Relaxed structures from a DFT study of Rh (Fm-3m); under a constant hydrostatic tension of 2 GPa, in shear on (111) along [11-2]

They can include metastable forms, forms that only their symmetry keeps from distorting, and reference structures, such as a clean host or a free molecule. Many lattices were held, and may come from another functional.

The crystal (Rh), relaxed in r2SCAN with the lattice free, under a hydrostatic tension of 2 GPa:
{"group": "Fm-3m", "cell": {"a": 3.809}, "sites": [["Rh", "4a", 0, 0, 0]]}

The crystal (Rh), relaxed in r2SCAN with its shear strain held at 1.4% and its other strains free, under a hydrostatic tension of 2 GPa:
{"group": "C2/m", "cell": {"a": 4.646, "b": 2.697, "c": 2.711, "beta": 125.52}, "sites": [["Rh", "2a", 0, 0, 0]]}

The crystal (Rh), relaxed in r2SCAN with its shear strain held at 3.5% and its other strains free, under a hydrostatic tension of 2 GPa:
{"group": "C2/m", "cell": {"a": 4.619, "b": 2.702, "c": 2.737, "beta": 125.95}, "sites": [["Rh", "2a", 0, 0, 0]]}

The crystal (Rh), relaxed in r2SCAN with its shear strain held at 7% and its other strains free, under a hydrostatic tension of 2 GPa:
{"group": "C2/m", "cell": {"a": 4.585, "b": 2.709, "c": 2.785, "beta": 126.77}, "sites": [["Rh", "2a", 0, 0, 0]]}

The crystal (Rh), relaxed in r2SCAN with its shear strain held at 10.5% and its other strains free, under a hydrostatic tension of 2 GPa:
{"group": "C2/m", "cell": {"a": 4.564, "b": 2.712, "c": 2.838, "beta": 127.72}, "sites": [["Rh", "2a", 0, 0, 0]]}

The crystal (Rh), relaxed in r2SCAN with its shear strain held at 17.5% and its other strains free, under a hydrostatic tension of 2 GPa:
{"group": "C2/m", "cell": {"a": 4.567, "b": 2.7, "c": 2.959, "beta": 129.85}, "sites": [["Rh", "2a", 0, 0, 0]]}

The crystal (Rh), relaxed in r2SCAN with its shear strain held at 12.25% and its other strains free, under a hydrostatic tension of 2 GPa:
{"group": "C2/m", "cell": {"a": 4.56, "b": 2.711, "c": 2.867, "beta": 128.23}, "sites": [["Rh", "2a", 0, 0, 0]]}

The crystal (Rh), relaxed in r2SCAN with its shear strain held at 14% and its other strains free, under a hydrostatic tension of 2 GPa:
{"group": "C2/m", "cell": {"a": 4.56, "b": 2.708, "c": 2.897, "beta": 128.76}, "sites": [["Rh", "2a", 0, 0, 0]]}

The crystal (Rh), relaxed in PBEsol with the lattice free, under a hydrostatic tension of 2 GPa:
{"group": "Fm-3m", "cell": {"a": 3.789}, "sites": [["Rh", "4a", 0, 0, 0]]}

The crystal (Rh), relaxed in PBEsol with its shear strain held at 1.4% and its other strains free, under a hydrostatic tension of 2 GPa:
{"group": "C2/m", "cell": {"a": 4.62, "b": 2.683, "c": 2.696, "beta": 125.52}, "sites": [["Rh", "2a", 0, 0, 0]]}

The crystal (Rh), relaxed in PBEsol with its shear strain held at 3.5% and its other strains free, under a hydrostatic tension of 2 GPa:
{"group": "C2/m", "cell": {"a": 4.594, "b": 2.688, "c": 2.722, "beta": 125.95}, "sites": [["Rh", "2a", 0, 0, 0]]}

The crystal (Rh), relaxed in PBEsol with its shear strain held at 7% and its other strains free, under a hydrostatic tension of 2 GPa:
{"group": "C2/m", "cell": {"a": 4.559, "b": 2.695, "c": 2.77, "beta": 126.77}, "sites": [["Rh", "2a", 0, 0, 0]]}

The crystal (Rh), relaxed in PBEsol with its shear strain held at 10.5% and its other strains free, under a hydrostatic tension of 2 GPa:
{"group": "C2/m", "cell": {"a": 4.537, "b": 2.7, "c": 2.822, "beta": 127.71}, "sites": [["Rh", "2a", 0, 0, 0]]}

The crystal (Rh), relaxed in PBEsol with its shear strain held at 14% and its other strains free, under a hydrostatic tension of 2 GPa:
{"group": "C2/m", "cell": {"a": 4.53, "b": 2.698, "c": 2.879, "beta": 128.74}, "sites": [["Rh", "2a", 0, 0, 0]]}

The crystal (Rh), relaxed in PBEsol with its shear strain held at 17.5% and its other strains free, under a hydrostatic tension of 2 GPa:
{"group": "C2/m", "cell": {"a": 4.534, "b": 2.691, "c": 2.94, "beta": 129.83}, "sites": [["Rh", "2a", 0, 0, 0]]}

The crystal (Rh), relaxed in PBEsol with its shear strain held at 21% and its other strains free, under a hydrostatic tension of 2 GPa:
{"group": "C2/m", "cell": {"a": 4.548, "b": 2.68, "c": 3.004, "beta": 130.92}, "sites": [["Rh", "2a", 0, 0, 0]]}

The crystal (Rh), relaxed in PBEsol with its shear strain held at 12.25% and its other strains free, under a hydrostatic tension of 2 GPa:
{"group": "C2/m", "cell": {"a": 4.532, "b": 2.699, "c": 2.85, "beta": 128.22}, "sites": [["Rh", "2a", 0, 0, 0]]}

The crystal (Rh), relaxed in PBEsol with its shear strain held at 15.56% and its other strains free, under a hydrostatic tension of 2 GPa:
{"group": "C2/m", "cell": {"a": 4.531, "b": 2.695, "c": 2.906, "beta": 129.22}, "sites": [["Rh", "2a", 0, 0, 0]]}

The crystal (Rh), relaxed in RPBE with the lattice free, under a hydrostatic tension of 2 GPa:
{"group": "Fm-3m", "cell": {"a": 3.864}, "sites": [["Rh", "4a", 0, 0, 0]]}

The crystal (Rh), relaxed in RPBE with its shear strain held at 1.4% and its other strains free, under a hydrostatic tension of 2 GPa:
{"group": "C2/m", "cell": {"a": 4.712, "b": 2.736, "c": 2.75, "beta": 125.52}, "sites": [["Rh", "2a", 0, 0, 0]]}

The crystal (Rh), relaxed in RPBE with its shear strain held at 3.5% and its other strains free, under a hydrostatic tension of 2 GPa:
{"group": "C2/m", "cell": {"a": 4.685, "b": 2.741, "c": 2.777, "beta": 125.94}, "sites": [["Rh", "2a", 0, 0, 0]]}

The crystal (Rh), relaxed in RPBE with its shear strain held at 7% and its other strains free, under a hydrostatic tension of 2 GPa:
{"group": "C2/m", "cell": {"a": 4.651, "b": 2.749, "c": 2.826, "beta": 126.78}, "sites": [["Rh", "2a", 0, 0, 0]]}

The crystal (Rh), relaxed in RPBE with its shear strain held at 10.5% and its other strains free, under a hydrostatic tension of 2 GPa:
{"group": "C2/m", "cell": {"a": 4.63, "b": 2.752, "c": 2.879, "beta": 127.71}, "sites": [["Rh", "2a", 0, 0, 0]]}

The crystal (Rh), relaxed in RPBE with its shear strain held at 14% and its other strains free, under a hydrostatic tension of 2 GPa:
{"group": "C2/m", "cell": {"a": 4.624, "b": 2.749, "c": 2.938, "beta": 128.74}, "sites": [["Rh", "2a", 0, 0, 0]]}

The crystal (Rh), relaxed in RPBE with its shear strain held at 17.5% and its other strains free, under a hydrostatic tension of 2 GPa:
{"group": "C2/m", "cell": {"a": 4.63, "b": 2.742, "c": 3.001, "beta": 129.83}, "sites": [["Rh", "2a", 0, 0, 0]]}

The crystal (Rh), relaxed in RPBE with its shear strain held at 21% and its other strains free, under a hydrostatic tension of 2 GPa:
{"group": "C2/m", "cell": {"a": 4.645, "b": 2.73, "c": 3.067, "beta": 130.93}, "sites": [["Rh", "2a", 0, 0, 0]]}

The crystal (Rh), relaxed in RPBE with its shear strain held at 12.25% and its other strains free, under a hydrostatic tension of 2 GPa:
{"group": "C2/m", "cell": {"a": 4.625, "b": 2.751, "c": 2.908, "beta": 128.22}, "sites": [["Rh", "2a", 0, 0, 0]]}

The crystal (Rh), relaxed in RPBE with its shear strain held at 15.14% and its other strains free, under a hydrostatic tension of 2 GPa:
{"group": "C2/m", "cell": {"a": 4.625, "b": 2.747, "c": 2.958, "beta": 129.09}, "sites": [["Rh", "2a", 0, 0, 0]]}
